Relaxed structures from a DFT study of these cases:
- an O vacancy with added SH near the interface of amorphous SiO2 on amorphous InGaZnO4 (model 2)
- an O vacancy near the interface of amorphous SiO2 on amorphous InGaZnO4 (model 2)

They can include metastable forms and reference structures, such as a clean host or a free molecule. Learned potentials proposed many of the starting structures, and made any amorphous part.

A periodic cell (Ga20HIn20O149SSi35Zn20, charge +1), relaxed in HSE06:
246
Lattice="11 0 0 0 11 0 0 0 26.7144" pbc="T T T"
In 8.357 5.7 0.053
In -0.001 9.039 0.065
O 3.541 9.059 0.14
Zn 9.007 1.147 0.199
O 6.95 1.418 0.151
O 7.216 3.914 0.545
Zn 10.714 3.505 0.606
O 6.732 6.872 0.741
Zn 5.867 0.095 0.913
O 6.813 9.439 0.906
O 9.745 10.552 0.973
Ga 2.543 10.534 1.094
Zn 2.684 7.581 1.232
O 9.781 7.852 1.336
Zn 2.334 2.58 1.725
O 3.979 6.266 1.722
O 4.226 0.035 1.789
O 9.506 2.4 1.752
O 1.46 9.188 1.807
O 0.982 4.09 2.023
O 1.629 0.864 2.149
O 9.057 5.334 2.063
In 8.514 9.23 2.247
Zn 10.731 6.531 2.311
Zn 10.56 0.749 2.407
In 7.902 3.438 2.58
In 5.747 6.658 2.588
O 1.499 6.844 2.946
O 3.469 3.341 3.026
In 2.852 5.278 3.195
O 6.603 2.039 3.38
O 7.466 7.649 3.451
Ga 4.548 10.274 3.461
O 8.926 10.812 3.518
Ga 1.621 8.604 3.624
O 6.762 5.086 3.655
O 3.518 8.773 3.73
In 0.077 3.622 3.813
Ga 8.501 6 3.796
O 6.342 10.201 3.769
Zn 4.808 2.408 4.016
Zn 1.907 0.831 4.235
O 0.149 1.65 4.224
Ga 7.368 0.668 4.37
O 9.151 4.067 4.371
O 4.442 6.272 4.439
O 10.072 6.721 4.408
O 3.851 0.634 4.492
O 0.909 10.015 4.618
Zn 10.086 0.114 5.122
O 1.528 4.669 5.083
Zn 6.87 8.691 5.102
Ga 5.745 5.163 5.329
Ga 3.698 7.73 5.451
O 8.601 1.341 5.616
O 4.58 3.667 5.604
O 1.77 7.792 5.551
O 5.012 9.02 5.967
Ga 2.768 3.629 6.09
In 0.247 6.356 6.088
O 8.3 9.559 6.093
O 6.634 6.749 6.173
O 6.141 0.976 6.252
O 2.339 1.827 6.253
In 8.982 3.25 6.353
O 7.044 4.254 6.425
In 4.294 0.07 6.494
Ga 1.088 9.495 6.46
O 10.978 10.984 6.918
O 9.54 5.338 7.084
O 3.911 6.726 7.064
Zn 7.827 0.393 7.235
Zn 6.117 2.706 7.239
O 10.828 3.032 7.338
Ga 7.732 5.817 7.347
O 2.684 9.901 7.263
Ga 0.86 1.523 7.361
Zn 5.521 7.761 7.485
O 10.884 8.34 7.477
Ga 9.077 8.853 7.547
O 2.772 4.121 7.851
O 8.023 2.283 8.097
O 1.026 6.121 8.227
Ga 2.917 5.923 8.343
O 8.292 7.415 8.396
Zn 10.87 4.544 8.545
O 4.377 0.628 8.578
O 8.396 10.154 8.742
Zn 3.303 2.524 8.837
O 1.597 1.521 9.05
O 5.386 3.077 8.99
O 5.424 8.776 9.041
O 7.12 5.343 9.093
In 3.535 9.715 9.151
Ga 0.628 7.813 9.271
O 2.543 7.799 9.622
Ga 8.552 2.71 9.768
O 4.04 5.708 9.838
Ga 5.583 4.668 9.883
Ga 8.699 6.202 9.859
Zn 9.873 10.65 9.946
O 9.451 4.404 10.071
O 0.474 9.566 10.062
O 9.923 1.57 10.208
In 7.105 9.033 10.167
In 5.222 1.326 10.386
O 10.36 7.049 10.414
Ga 0.672 2.046 10.513
O 3.656 2.673 10.813
O 7.295 2.099 11.043
O 0.987 3.821 11.008
O 3.493 10.62 11.039
Ga 3.607 7.091 11.121
O 7.858 7.229 11.165
O 6.11 10.609 11.292
O 8.76 9.827 11.449
Ga 2.74 3.96 11.671
O 5.833 4.766 11.727
In 1.574 10.125 11.734
O 5.226 7.826 11.797
O 0.92 1.072 12.018
Zn 10.426 4.489 12.008
In 9.623 8.06 12.225
O 2.908 5.742 12.295
O 2.735 8.38 12.347
In 7.679 0.412 12.402
Zn 6.714 3.292 12.575
In 4.52 9.654 12.61
In 6.59 6.498 12.684
O 10.85 6.273 13.019
Zn 1.601 7.122 13.267
O 0.28 9.011 13.296
O 2.848 3.372 13.415
S 8.4 4.597 13.373
O 6.187 1.714 13.475
O 10.69 3.095 13.827
O 8.166 7.611 13.778
In 1.412 1.837 13.871
H 10.539 6.088 13.915
O 2.179 10.726 13.867
O 8.564 0.104 14.146
O 5.441 10.397 14.235
In 3.531 5.048 14.315
O 5.309 6.231 14.413
Si 0.996 9.859 14.528
Si 5.583 0.907 14.762
Si 9.633 3.629 14.899
O 2.23 6.48 15.11
O 10.962 10.931 15.148
O 4.159 1.527 15.231
Si 8.208 7.837 15.386
Si 9.383 10.6 15.393
O 1.746 2.488 15.749
O 8.619 2.665 15.667
Si 5.34 7.226 15.733
O 4.076 8.225 15.656
O 1.485 8.873 15.692
O 9.247 9.016 15.674
O 6.67 8.098 15.829
O 10.259 4.659 15.992
O 6.522 1.113 16.071
Si 2.574 7.763 16.074
Si 3.248 2.413 16.209
O 3.988 3.964 16.2
O 8.679 6.587 16.267
Si 7.944 1.567 16.665
O 8.947 0.322 16.761
O 5.135 6.215 16.971
Si 9.534 5.557 17.158
Si 4.76 4.733 17.465
O 2.553 7.525 17.646
O 3.249 1.931 17.731
O 6.077 3.94 17.84
O 8.56 4.682 18.077
O 7.84 2.152 18.156
O 10.551 6.304 18.154
O 0.802 0.786 18.435
Si 7.464 3.642 18.619
O 3.745 4.789 18.685
Si 2.075 1.764 18.828
Si 2.612 7.926 19.214
O 1.458 3.187 19.272
O 9.915 9.775 19.277
O 3.03 9.459 19.465
Si 10.899 0.051 19.583
Si 10.885 6.585 19.732
O 1.174 7.54 19.807
O 2.93 1.075 20.018
O 3.699 7.04 19.988
O 7.339 3.744 20.207
Si 3.846 5.455 20.167
O 9.968 1.141 20.357
O 0.151 5.153 20.455
O 9.73 7.447 20.476
Si 9.327 9.01 20.625
O 0.999 10.499 20.645
Si 2.594 10.591 20.55
Si 1.291 4.011 20.657
O 5.297 5.257 20.764
O 2.676 4.771 21.029
O 7.736 9.072 20.97
Si 6.494 4.418 21.412
Si 9.426 0.61 21.8
O 1.007 2.906 21.797
O 9.854 10.003 21.85
O 7.807 0.555 21.905
O 3.223 10.439 21.996
O 7.385 5.442 22.239
Si 7.281 10.03 22.23
O 5.828 3.251 22.289
O 5.692 9.898 22.318
O 10.064 1.548 22.939
Si 4.431 10.597 23.028
Si 0.483 2.292 23.188
O 4.861 1.099 23.405
O 9.644 4.998 23.407
O 8.809 7.4 23.365
Si 8.276 5.872 23.51
Si 5.279 2.624 23.644
O 7.875 9.737 23.718
O 1.398 1.239 24.03
O 3.928 3.359 24.205
O 0.49 3.496 24.247
O 0.949 6.018 24.297
Si 8.884 8.653 24.386
O 3.937 9.898 24.381
Si 10.79 4.907 24.51
O 6.433 2.812 24.773
O 3.227 7.347 24.808
O 10.322 9.143 24.848
O 7.547 5.612 24.895
Si 2.065 6.385 25.404
Si 4.021 8.645 25.377
O 5.595 8.286 25.468
Si 1.206 1.282 25.653
Si 3.45 3.533 25.732
O 8.178 8.155 25.79
O 2.763 4.976 25.935
O 10.226 4.917 26.051
O 10.783 1.832 26.184
O 2.361 2.386 26.271
O 1.544 10.827 26.258
Si 6.338 2.876 26.389
Si 6.761 8.213 26.546
O 1.319 7.159 26.606
O 4.739 3.17 26.689

A periodic cell (Ga20HIn20O149SSi35Zn20, charge +2, net moment 1 μB), relaxed in HSE06:
246
Lattice="11 0 0 0 11 0 0 0 26.7144" pbc="T T T"
In 8.336 5.68 0.036
In 0.054 8.99 0.065
O 3.529 9.061 0.132
Zn 8.964 1.169 0.221
O 6.936 1.406 0.157
O 7.197 3.896 0.548
Zn 10.663 3.5 0.598
O 6.733 6.862 0.75
Zn 5.86 0.073 0.897
O 6.784 9.408 0.918
O 9.705 10.554 1.041
Ga 2.559 10.541 1.092
Zn 2.701 7.58 1.229
O 9.81 7.802 1.287
Zn 2.275 2.641 1.663
O 3.975 6.25 1.722
O 4.24 0.018 1.804
O 9.484 2.375 1.762
O 1.457 9.208 1.806
O 0.906 4.135 2.008
O 1.656 0.893 2.139
O 9.028 5.323 2.057
In 8.478 9.08 2.213
Zn 10.755 6.454 2.262
Zn 10.654 0.787 2.387
In 7.89 3.429 2.583
In 5.741 6.633 2.587
O 1.499 6.866 2.928
O 3.359 3.366 3.022
In 2.846 5.321 3.233
O 9.177 10.665 3.345
O 6.524 2.105 3.41
O 7.453 7.641 3.465
Ga 4.582 10.269 3.475
Ga 1.624 8.616 3.623
O 6.761 5.085 3.663
O 3.534 8.781 3.722
In 0.091 3.639 3.833
Ga 8.508 5.973 3.802
O 6.405 10.265 3.794
Zn 4.715 2.476 3.97
Zn 1.932 0.851 4.236
O 0.164 1.661 4.22
O 9.144 4.041 4.359
O 4.448 6.29 4.441
O 10.084 6.69 4.386
O 3.886 0.646 4.493
Ga 7.065 0.813 4.592
O 0.944 10.041 4.623
Zn 10.102 0.098 5.095
O 1.529 4.684 5.093
Zn 6.887 8.699 5.121
Ga 5.743 5.169 5.336
O 8.589 1.292 5.515
O 1.774 7.801 5.532
Ga 3.705 7.753 5.454
O 4.561 3.687 5.59
O 5.025 9.052 5.954
Ga 2.761 3.643 6.113
In 0.245 6.368 6.094
O 8.363 9.569 6.054
O 6.638 6.747 6.173
O 6.135 0.989 6.288
O 2.361 1.822 6.258
In 8.993 3.235 6.33
O 7.047 4.239 6.412
In 4.237 0.105 6.518
Ga 1.087 9.498 6.462
O 10.969 10.995 6.901
O 9.543 5.319 7.052
O 3.91 6.743 7.056
Zn 7.903 0.386 7.263
Zn 6.136 2.737 7.291
O 10.844 3.03 7.29
Ga 7.744 5.808 7.343
O 2.677 9.891 7.276
Ga 0.868 1.518 7.365
Zn 5.525 7.763 7.483
O 10.892 8.336 7.461
Ga 9.085 8.836 7.54
O 2.779 4.139 7.864
O 8.049 2.26 8.063
O 1.021 6.119 8.213
Ga 2.921 5.953 8.354
O 8.309 7.393 8.374
Zn 10.873 4.533 8.53
O 4.377 0.63 8.578
O 8.402 10.128 8.734
Zn 3.303 2.547 8.861
O 1.603 1.536 9.047
O 5.388 3.075 9.012
O 5.436 8.787 9.027
O 7.133 5.323 9.081
In 3.542 9.705 9.164
Ga 0.632 7.805 9.274
O 2.55 7.777 9.607
Ga 8.56 2.699 9.761
O 4.068 5.725 9.828
Ga 5.596 4.673 9.896
Ga 8.708 6.189 9.859
O 9.462 4.387 10.041
O 0.488 9.562 10.046
Zn 9.871 10.628 9.963
O 9.935 1.554 10.165
In 7.089 9.018 10.197
In 5.206 1.316 10.412
O 10.362 7.045 10.409
Ga 0.673 2.039 10.52
O 3.653 2.672 10.823
O 7.302 2.091 11.028
O 0.986 3.814 11.013
O 3.494 10.617 11.041
Ga 3.624 7.08 11.13
O 7.86 7.213 11.157
O 6.103 10.606 11.296
O 8.752 9.814 11.449
Ga 2.734 3.949 11.693
O 5.845 4.765 11.731
In 1.571 10.119 11.736
O 5.242 7.838 11.791
O 0.912 1.065 12.024
Zn 10.444 4.473 12.038
In 9.627 8.048 12.233
O 2.924 5.731 12.297
O 2.74 8.368 12.334
In 7.666 0.402 12.415
Zn 6.735 3.29 12.573
In 4.506 9.65 12.635
In 6.596 6.497 12.695
O 10.861 6.274 13.026
Zn 1.619 7.108 13.274
O 0.286 9.014 13.283
O 2.845 3.362 13.429
S 8.413 4.601 13.362
O 6.178 1.719 13.466
O 10.702 3.106 13.828
O 8.166 7.618 13.773
In 1.407 1.822 13.887
H 10.556 6.095 13.925
O 2.202 10.706 13.855
O 8.608 0.157 14.13
O 5.474 10.399 14.228
In 3.54 5.031 14.335
O 5.312 6.228 14.411
Si 1.009 9.849 14.522
Si 5.593 0.911 14.765
Si 9.645 3.642 14.903
O 2.24 6.469 15.113
O 10.989 10.937 15.138
O 4.164 1.509 15.243
Si 8.212 7.852 15.383
Si 9.403 10.626 15.382
O 4.079 8.223 15.648
O 9.244 9.042 15.648
O 8.624 2.688 15.67
Si 5.344 7.223 15.733
O 1.485 8.857 15.683
O 1.753 2.47 15.759
O 6.673 8.097 15.825
O 10.271 4.679 15.986
O 6.542 1.122 16.063
Si 2.58 7.755 16.077
Si 3.255 2.397 16.223
O 3.996 3.949 16.207
O 8.702 6.612 16.263
Si 7.958 1.583 16.667
O 8.973 0.345 16.752
O 5.134 6.208 16.965
Si 9.542 5.572 17.156
Si 4.759 4.729 17.473
O 2.56 7.527 17.648
O 3.253 1.924 17.746
O 6.074 3.941 17.862
O 8.557 4.695 18.059
O 7.85 2.163 18.159
O 10.557 6.308 18.16
O 0.802 0.782 18.44
Si 7.473 3.654 18.623
O 3.733 4.796 18.682
Si 2.074 1.76 18.839
Si 2.614 7.928 19.218
O 1.455 3.183 19.281
O 9.907 9.773 19.28
O 3.027 9.462 19.468
Si 10.894 0.047 19.584
Si 10.888 6.587 19.738
O 1.175 7.544 19.811
O 2.921 1.074 20.036
O 3.697 7.042 19.996
O 7.367 3.767 20.213
Si 3.844 5.457 20.166
O 9.961 1.138 20.356
O 0.154 5.156 20.463
O 9.732 7.444 20.488
Si 9.324 9.005 20.628
Si 2.583 10.586 20.556
Si 1.292 4.012 20.661
O 0.988 10.493 20.651
O 5.299 5.255 20.751
O 2.68 4.767 21.035
O 7.731 9.058 20.974
Si 6.508 4.444 21.406
Si 9.411 0.608 21.794
O 1.002 2.916 21.811
O 7.793 0.549 21.9
O 9.84 10.001 21.857
O 3.205 10.424 22.007
O 7.382 5.493 22.229
Si 7.27 10.023 22.222
O 5.857 3.279 22.299
O 5.681 9.886 22.314
O 10.043 1.549 22.937
Si 4.427 10.6 23.016
Si 0.463 2.287 23.184
O 4.863 1.106 23.369
O 9.623 4.985 23.408
O 8.858 7.408 23.403
Si 8.275 5.891 23.505
Si 5.283 2.626 23.627
O 7.853 9.734 23.72
O 1.37 1.226 24.034
O 3.925 3.348 24.195
O 0.464 3.476 24.267
O 0.93 6.007 24.301
Si 8.873 8.677 24.403
O 3.948 9.923 24.393
Si 10.771 4.895 24.506
O 6.423 2.798 24.778
O 3.198 7.364 24.788
O 7.526 5.631 24.884
O 10.284 9.222 24.906
Si 2.061 6.377 25.388
Si 4.004 8.651 25.362
O 5.569 8.256 25.466
Si 1.178 1.271 25.65
Si 3.439 3.525 25.714
O 8.158 8.168 25.8
O 2.769 4.975 25.921
O 10.206 4.912 26.049
O 10.753 1.799 26.211
O 2.329 2.393 26.262
O 1.525 10.822 26.274
Si 6.316 2.864 26.387
Si 6.735 8.192 26.537
O 1.328 7.146 26.608
O 4.716 3.148 26.688
